Relaxed structures: Pnma NdScO3(100) on F-43m GaAs(110)

1 cell of NdScO3(100) on 2 of GaAs(110), with [001] along [001]; the film is strained by +1.4% and −0.2% in the plane and −0.8% along its normal. The learned potential PET-MAD placed the film on the substrate, for up to three pairs of terminations. DFT then relaxed up to 6 Å on each side of the interface, with the rest of the substrate held and the rest of the film rigid, and the same atoms of each slab alone.

The interface (24 As, 24 Ga, 14 Nd, 42 O and 14 Sc atoms), relaxed in r2SCAN+rVV10:
118
Lattice="0 5.6497 0 -7.9899 0 0 0 0 57.6" pbc="T T F"
As -4.003 1.229 7.269
As -0.008 1.229 7.269
Ga -6 2.421 7.938
Ga -2.005 2.421 7.938
Ga -3.996 0.015 9.422
Ga -0.001 0.015 9.422
As -5.995 4.246 9.522
As -2 4.246 9.522
As -3.996 1.387 11.488
As -0.001 1.387 11.488
Ga -5.992 2.811 11.52
Ga -1.998 2.811 11.52
Ga -3.995 0 13.501
Ga 0 0 13.501
As -5.992 4.237 13.501
As -1.998 4.237 13.501
As -3.995 1.412 15.499
As 0 1.412 15.499
Ga -5.992 2.825 15.499
Ga -1.998 2.825 15.499
Ga -3.995 0 17.496
Ga 0 0 17.496
As -5.992 4.237 17.496
As -1.998 4.237 17.496
As -3.995 1.412 19.494
As 0 1.412 19.494
Ga -5.992 2.825 19.494
Ga -1.998 2.825 19.494
Ga -3.995 0 21.491
Ga 0 0 21.491
As -5.992 4.237 21.491
As -1.998 4.237 21.491
As -3.995 1.412 23.489
As 0 1.412 23.489
Ga -5.992 2.825 23.489
Ga -1.998 2.825 23.489
As -5.994 4.242 25.479
As -1.999 4.225 25.498
Ga -3.989 5.646 25.486
Ga -0.009 5.646 25.486
As -3.999 1.408 27.488
As -0.001 1.407 27.489
Ga -5.995 2.812 27.454
Ga -2 2.816 27.502
Ga -7.919 5.536 29.394
Ga -4.077 5.537 29.392
As -5.995 4.018 29.545
As -2.002 4.115 29.575
O -7.813 0.736 31.104
O -4.19 0.737 31.104
Sc -7.93 2.532 32.106
Sc -4.08 2.534 32.103
Nd -2.008 5.55 32.144
O -2.01 2.151 32.395
Nd -6.003 5.397 32.422
O -6.004 3.048 32.527
O -3.623 4.252 33.233
O -0.394 4.25 33.229
O -7.658 1.393 33.804
O -4.35 1.396 33.802
Nd -2.016 2.634 34.683
O -6.002 4.855 34.802
Sc -4.016 5.38 34.992
Sc -0.001 5.372 34.991
O -2.007 0.306 35.097
Nd -6.008 2.522 35.111
O -3.556 3.71 36.109
O -0.466 3.691 36.096
O -7.587 0.841 36.682
O -4.402 0.889 36.673
Nd -2.007 5.34 37.515
O -6.033 3.124 37.585
Sc -4.007 2.569 37.81
Sc -0.014 2.569 37.811
O -1.985 2.018 38.038
Nd -6.01 5.448 38.103
O -3.611 4.252 38.943
O -0.425 4.301 38.935
O -7.609 1.427 39.552
O -4.425 1.474 39.559
Nd -2.014 2.628 40.394
O -5.98 4.844 40.457
Sc -4.006 5.396 40.682
Sc -0.012 5.396 40.684
O -2.038 0.301 40.91
Nd -6.002 2.514 40.979
O -3.591 3.664 41.813
O -0.411 3.715 41.822
O -7.587 0.841 42.431
O -4.402 0.889 42.423
O -6.033 3.124 43.334
Nd -2.007 5.34 43.264
Sc -4.007 2.569 43.56
Sc -0.014 2.569 43.561
O -1.985 2.018 43.788
Nd -6.01 5.448 43.853
O -3.611 4.252 44.692
O -0.425 4.301 44.685
O -7.609 1.427 45.302
O -4.425 1.474 45.309
Nd -2.025 2.618 46.158
O -6.015 4.861 46.336
Sc -4.007 5.426 46.474
Sc -0.039 5.423 46.474
O -2.026 0.302 46.676
Nd -6.021 2.471 46.773
O -3.63 3.685 47.58
O -0.414 3.678 47.579
O -7.626 0.936 48.198
O -4.411 0.939 48.192
Nd -2.023 5.432 49.196
Sc -3.926 2.74 49.304
Sc -0.122 2.736 49.306
O -6.018 2.956 49.251
Nd -6.018 5.297 49.546
O -2.024 2.064 49.636
O -3.905 4.522 50.246
O -0.143 4.52 50.247

The strained slab of Pnma NdScO3(100) alone (14 Nd, 42 O and 14 Sc atoms), relaxed in r2SCAN+rVV10:
70
Lattice="0 5.6497 0 -7.9899 0 0 0 0 33.6" pbc="T T F"
O -7.867 0.581 7.329
O -4.149 0.581 7.329
O -6.008 3.094 7.901
Nd -2.012 5.497 8.051
Sc -7.894 2.368 8.228
Sc -4.121 2.369 8.225
O -2.013 2.121 8.326
Nd -6.008 5.327 8.395
O -3.574 4.163 9.338
O -0.45 4.16 9.336
O -7.568 1.433 9.959
O -4.446 1.438 9.958
Nd -2.018 2.666 10.716
O -6.005 4.753 10.818
Sc -4.016 5.342 11.037
Sc -0.007 5.335 11.037
O -2.01 0.31 11.157
Nd -6.01 2.474 11.377
O -3.559 3.697 12.219
O -0.471 3.679 12.208
O -7.59 0.807 12.792
O -4.405 0.856 12.784
Nd -2.01 5.306 13.626
O -6.036 3.091 13.696
Sc -4.01 2.535 13.921
Sc -0.017 2.535 13.922
O -1.988 1.984 14.149
Nd -6.013 5.414 14.214
O -0.428 4.267 15.046
O -3.614 4.218 15.053
O -7.612 1.393 15.663
O -4.428 1.44 15.67
Nd -2.017 2.594 16.505
O -5.983 4.81 16.567
Sc -4.01 5.362 16.793
Sc -0.015 5.362 16.795
O -2.041 0.267 17.021
Nd -6.005 2.48 17.09
O -3.594 3.631 17.924
O -0.414 3.681 17.933
O -7.59 0.807 18.542
O -4.405 0.856 18.534
O -6.036 3.091 19.445
Nd -2.01 5.306 19.375
Sc -4.01 2.535 19.671
Sc -0.017 2.535 19.672
O -1.988 1.984 19.899
Nd -6.013 5.414 19.964
O -3.614 4.218 20.803
O -0.428 4.267 20.796
O -7.612 1.393 21.413
O -4.428 1.44 21.42
Nd -2.028 2.585 22.269
O -6.018 4.827 22.447
Sc -4.01 5.392 22.585
Sc -0.042 5.389 22.584
O -2.029 0.269 22.787
Nd -6.024 2.437 22.884
O -0.417 3.644 23.689
O -3.633 3.651 23.691
O -7.629 0.902 24.308
O -4.414 0.905 24.303
Nd -2.026 5.398 25.306
Sc -3.929 2.706 25.415
Sc -0.125 2.703 25.417
O -6.021 2.922 25.362
O -2.027 2.03 25.747
Nd -6.021 5.263 25.657
O -3.908 4.488 26.357
O -0.146 4.486 26.358
